Relaxed structures from a DFT study of C at the asymmetric 52.2° grain boundary (3 -4 0)/(2 -11 10) (Σ75) in CsCl-type NiAl

They can include metastable forms and reference structures, such as a clean host or a free molecule. Learned potentials proposed many of the starting structures, and made any amorphous part.

A form of the boundary (Al155C8Ni155), relaxed in r2SCAN:
318
Lattice="8.5913 0 -0.0008 -2.8638 14.3188 -0.0098 1.7411 -5.5325 30.5476" pbc="T T T"
Al 0 0 0
Al 5.735 -0.002 0.004
Al -0.01 14.299 -0.008
Ni -1.417 12.311 0.183
Ni 1.426 12.317 0.179
Ni 4.308 12.3 0.179
Al -0.002 10.296 0.475
Al 2.873 10.293 0.474
Al 5.753 10.294 0.481
Ni -1.421 8.301 0.856
Ni 1.419 8.291 0.873
Ni 4.3 8.307 0.868
Al -0.021 6.303 1.162
Al 2.858 6.312 1.156
Al 5.717 6.311 1.169
Ni 1.435 4.313 1.53
Ni 4.258 4.31 1.492
Ni 7.153 4.305 1.512
Al 0.01 2.302 1.79
Al 2.878 2.294 1.8
Al 5.703 2.308 1.818
Ni 4.318 0.279 2.042
Ni 1.432 0.317 2.057
Ni 7.166 0.317 2.069
Al 0.007 12.607 2.207
Al 2.883 12.595 2.16
Al 5.763 12.618 2.176
Ni 1.414 10.591 2.411
Ni 4.324 10.596 2.401
Ni -1.377 10.582 2.502
Al 0.008 8.59 2.915
Al 2.852 8.593 2.883
Al 5.716 8.589 2.873
Ni 1.405 6.606 3.145
Ni 4.252 6.61 3.188
Ni 7.118 6.581 3.212
Al 5.647 4.601 3.449
Al 0.018 4.603 3.511
Al 2.793 4.582 3.566
Ni 7.2 2.626 3.739
Ni 1.477 2.501 3.798
Ni 4.2 2.606 3.883
Al 8.562 0.542 4.122
Al 2.921 0.554 4.088
Al 5.761 0.612 4.092
Ni 4.307 12.821 4.13
Ni -1.386 12.909 4.228
Ni 1.512 12.876 4.151
Al 2.864 10.811 4.317
Al 5.782 10.937 4.329
Al 0.056 10.893 4.505
Ni -1.368 8.924 4.934
Ni 1.403 8.851 5.049
Al 2.769 6.866 5.122
Ni 4.168 8.809 5.127
Al -0.08 6.827 5.197
Al 5.636 6.923 5.2
Ni 7.014 4.887 5.347
Ni 4.198 4.881 5.522
Al 0.126 2.821 5.675
Al 5.694 2.943 5.657
C 5.701 9.722 5.982
Ni 1.429 0.582 6.103
Al 2.867 2.59 6.101
Al 2.981 13.102 6.147
Ni 4.278 11.004 6.19
Al 5.739 12.956 6.245
Al 0.218 13.134 6.187
Ni 1.64 11.131 6.252
Ni 4.639 0.91 6.353
Ni 7.333 0.855 6.542
C 6.741 9.548 6.903
Al 2.271 5.009 7.04
Ni -0.109 5.503 7.318
Ni 3.735 6.841 7.327
C 5.985 1.875 7.427
Ni 7.212 3.377 7.359
C 0.73 3.718 7.375
Al 5.901 5.578 7.417
Al 1.172 7.55 7.417
Ni -1.314 7.759 7.352
Al 4.825 8.871 7.713
Ni 2.488 9.468 7.707
Al -0.063 10.233 7.705
Ni 6.055 11.09 8.07
Ni 3.052 0.67 8.304
Al 3.604 11.601 8.291
Ni 1.237 12.425 8.275
Al 1.703 -1.321 8.403
Al 0.693 1.356 8.361
Ni 7.908 -0.752 8.536
Al 5.541 0.003 8.553
Al 4.629 2.603 8.82
Ni 2.263 3.255 8.762
Ni 7.007 1.821 9.098
Al -0.078 3.897 9.266
Al 3.835 5.214 9.257
Ni 1.485 5.915 9.322
Al -0.922 6.53 9.428
Ni 5.328 7.163 9.429
Ni 6.156 4.479 9.461
Al 2.907 7.888 9.547
Ni 0.476 8.589 9.567
Al 6.669 9.23 9.748
Ni 4.269 9.887 9.891
Al 1.81 10.582 9.941
Ni -0.572 11.239 10.006
Al 5.596 11.95 10.272
Ni 6 -1.666 10.37
Al 3.642 -0.969 10.389
Ni 1.27 -0.305 10.502
Al 2.751 1.628 10.642
Al 7.502 0.24 10.743
Ni 5.126 0.983 10.774
Ni 0.387 2.216 10.87
Ni 4.224 3.581 11.078
Al 1.852 4.266 11.124
Al 6.603 2.91 11.175
Ni -0.548 4.96 11.347
Al 5.648 5.637 11.434
Ni 3.259 6.272 11.409
Al 0.903 6.976 11.481
Ni 7.101 7.627 11.587
Al 4.722 8.27 11.695
Ni 2.334 8.96 11.744
Al -0.069 9.637 11.841
Ni 6.123 10.294 12
Al 3.72 10.963 12.11
Ni 1.321 11.656 12.152
Al 1.804 -1.998 12.267
Ni 7.997 -1.368 12.487
Al 5.605 -0.674 12.57
Ni 3.226 0.032 12.558
Al 0.854 0.651 12.728
Ni 7.065 1.301 12.939
Ni 2.307 2.645 12.88
Al 4.677 2.002 12.95
Al -0.065 3.304 13.104
Ni 6.144 4.01 13.287
Al 3.736 4.657 13.259
Ni 1.331 5.325 13.3
Al 7.552 6.032 13.468
Ni 5.161 6.681 13.583
Al 2.783 7.339 13.596
Ni 0.403 8.036 13.662
Al 6.601 8.689 13.804
Ni 4.208 9.333 13.93
Al 1.828 10.025 13.969
Ni -0.554 10.707 14.06
Al 5.642 11.334 14.237
Ni 6.113 -2.315 14.359
Al 3.724 -1.616 14.392
Ni 1.343 -0.967 14.507
Al 7.544 -0.327 14.685
Ni 5.161 0.37 14.765
Al 2.777 1.045 14.786
Ni 0.382 1.68 14.914
Al 6.594 2.371 15.069
Ni 4.228 3.06 15.123
Al 1.833 3.689 15.12
Ni 8.029 4.382 15.271
Al 5.633 5.076 15.423
Ni 3.237 5.705 15.421
Al 0.872 6.393 15.474
Ni 7.083 7.085 15.63
Al 4.689 7.72 15.758
Ni 2.304 8.395 15.779
Al -0.079 9.092 15.859
Ni 6.123 9.732 16.037
Al 3.742 10.381 16.151
Ni 1.353 11.08 16.185
Al 1.824 -2.569 16.307
Ni 8.02 -1.942 16.484
Al 5.637 -1.26 16.575
Ni 3.258 -0.568 16.613
Al 0.865 0.076 16.74
Ni 7.063 0.729 16.881
Al 4.683 1.426 16.948
Ni 2.305 2.084 16.961
Al -0.087 2.733 17.076
Ni 6.135 3.44 17.244
Al 3.73 4.108 17.285
Ni 1.322 4.755 17.257
Al 7.531 5.461 17.439
Al 2.789 6.763 17.593
Ni 0.401 7.464 17.604
Ni 5.159 6.12 17.663
Al 6.612 8.114 17.816
Ni 4.239 8.733 17.986
Al 1.861 9.439 17.974
Ni -0.531 10.133 18.056
Al 5.662 10.763 18.277
Ni 6.145 -2.891 18.392
Al 3.746 -2.198 18.434
Ni 1.343 -1.529 18.544
Al 7.535 -0.872 18.702
Ni 5.131 -0.196 18.8
Al 2.744 0.495 18.849
Ni 0.365 1.138 18.957
Al 6.563 1.789 19.063
Ni 4.207 2.493 19.135
Al 1.817 3.128 19.11
Ni 8.014 3.805 19.197
Al 5.613 4.499 19.42
Al 0.863 5.855 19.368
Ni 3.242 5.184 19.466
Ni 7.079 6.549 19.674
Ni 2.34 7.782 19.77
Al -0.036 8.525 19.801
Al 4.715 7.137 19.902
Ni 6.196 9.07 20.041
Al 3.824 9.734 20.155
Ni 1.466 10.431 20.173
Al 1.87 -3.185 20.272
Ni 8.037 -2.474 20.538
Al 5.656 -1.817 20.603
Ni 3.196 -1.122 20.653
Al 0.797 -0.465 20.796
Ni 6.989 0.176 20.976
Al 4.559 0.877 20.997
Ni 2.138 1.602 21.115
Al 8.388 2.235 21.115
Ni 1.31 4.286 21.083
Ni 5.981 2.85 21.222
Al 3.63 3.551 21.287
Al 7.544 4.868 21.277
Ni 0.459 6.944 21.446
Al 2.837 6.162 21.724
Ni 5.203 5.51 21.782
Al 1.924 8.762 21.991
Ni -0.442 9.517 22.008
Al 5.763 10.086 22.141
Al 6.772 7.409 22.183
Ni 4.414 8.095 22.24
Ni 6.229 -3.66 22.269
Al 3.862 -2.836 22.253
Ni 1.411 -2.325 22.474
Al 7.528 -1.468 22.839
Ni 4.978 -0.703 22.836
Al 2.641 -0.106 22.831
Al 6.294 1.215 23.127
Al 1.564 3.187 23.127
C 1.481 6.89 23.117
Ni 8.78 1.006 23.192
Ni 3.73 1.923 23.217
Ni 7.575 3.262 23.225
C 6.735 5.047 23.169
Ni 0.254 5.388 23.185
Al 5.195 3.756 23.504
C 0.725 -0.783 23.641
Ni 0.133 7.91 24.001
Ni 2.827 7.855 24.191
Al 1.726 -4.192 24.298
Ni 5.826 -2.366 24.292
Al 7.248 -4.369 24.357
Al 4.485 -4.337 24.397
Ni 3.188 -2.239 24.354
Al 4.599 6.175 24.443
Ni 6.037 8.183 24.441
C 1.765 -0.957 24.562
Al 1.771 5.822 24.887
Al 7.34 5.944 24.869
Ni 3.267 3.884 25.022
Ni 0.452 3.878 25.196
Al 1.83 1.842 25.344
Al 7.546 1.938 25.347
Ni 3.297 -0.044 25.416
Al 4.697 1.899 25.422
Ni 6.063 -0.086 25.495
Ni 8.834 -0.159 25.609
Al 7.41 -2.128 26.039
Al 1.684 -2.172 26.215
Al 4.601 -2.046 26.227
Ni 8.852 -4.144 26.316
Ni 3.158 -4.056 26.414
Ni 5.953 -4.111 26.393
Al -1.096 8.223 26.422
Al 1.705 8.153 26.452
Al 4.545 8.211 26.456
Ni 3.265 6.159 26.661
Ni 5.988 6.264 26.746
Ni 0.266 6.139 26.805
Al 4.672 4.183 26.978
Al 7.448 4.162 27.032
Al 1.818 4.164 27.095
Ni 0.348 2.184 27.332
Ni 3.214 2.155 27.356
Ni 6.061 2.159 27.399
Al 7.458 0.175 27.629
Al 1.75 0.176 27.671
Al 4.614 0.172 27.661
Ni 8.843 -1.817 28.041
Ni 3.142 -1.831 28.142
Ni 6.052 -1.826 28.132
Al 7.459 -3.842 28.337
Al 1.703 -3.853 28.367
Al 4.583 -3.83 28.384
Ni 0.299 8.448 28.474
Ni 6.034 8.448 28.487
Ni 3.147 8.486 28.502
Al 1.763 6.457 28.726
Al 4.588 6.47 28.744
Al 7.456 6.463 28.754
Ni 0.313 4.46 29.032
Ni 6.03 4.451 29.014
Ni 3.208 4.454 29.052
Al 1.749 2.454 29.374
Al 4.608 2.453 29.388
Al 7.487 2.462 29.382
Ni 3.166 0.458 29.676
Ni 6.047 0.474 29.671
Ni 8.887 0.464 29.688
Al 1.712 -1.53 30.063
Al 4.593 -1.528 30.07
Al 7.468 -1.532 30.069
Ni 6.04 -3.552 30.365
Ni 3.158 -3.535 30.365
Ni 8.883 -3.546 30.361
